Relaxed structures from a DFT study of the gas-phase silylation Si(OCH3)4 + Si2H6 → CH3OSi(OCH3)(SiH3)OCH3 + SiH3OCH3

They can include metastable forms and fragments. Learned potentials proposed many of the starting structures.

A free molecule (3 C, 12 H, 3 O and 2 Si atoms, singlet), relaxed in ωB97X-D3(BJ):
20
pbc="F F F"
C -0.144 2.316 -1.42
H -0.531 1.898 -2.363
H 0.42 3.235 -1.639
H -0.998 2.569 -0.769
O 0.734 1.396 -0.782
Si 0.233 -0.052 -0.218
Si 2.142 -1.159 0.523
H 2.735 -0.478 1.707
H 1.798 -2.552 0.923
H 3.167 -1.219 -0.552
O -0.534 -0.843 -1.426
C -1.324 -2.002 -1.214
H -2.183 -1.782 -0.559
H -0.732 -2.814 -0.755
H -1.695 -2.351 -2.189
O -0.88 0.105 0.983
C -0.601 0.795 2.189
H -0.373 1.858 2
H -1.487 0.734 2.839
H 0.255 0.347 2.724
